Relaxed crystal structures

LuNi2Be2 (I4/mmm), no spin, relaxed in r2SCAN:
{"group": "I4/mmm", "cell": {"a": 3.671, "c": 9.26}, "sites": [["Lu", "2a", 0, 0, 0], ["Ni", "4d", 0, 0.5, 0.25], ["Be", "4e", 0, 0, 0.3727]]}

LuCr2Si2 (I4/mmm), no spin, relaxed in r2SCAN:
{"group": "I4/mmm", "cell": {"a": 3.748, "c": 10.678}, "sites": [["Lu", "2a", 0, 0, 0], ["Cr", "4d", 0, 0.5, 0.25], ["Si", "4e", 0, 0, 0.388]]}

LuNi2B2 (I4/mmm), no spin, relaxed in r2SCAN:
{"group": "I4/mmm", "cell": {"a": 3.497, "c": 8.764}, "sites": [["Lu", "2a", 0, 0, 0], ["Ni", "4d", 0, 0.5, 0.25], ["B", "4e", 0, 0, 0.3914]]}
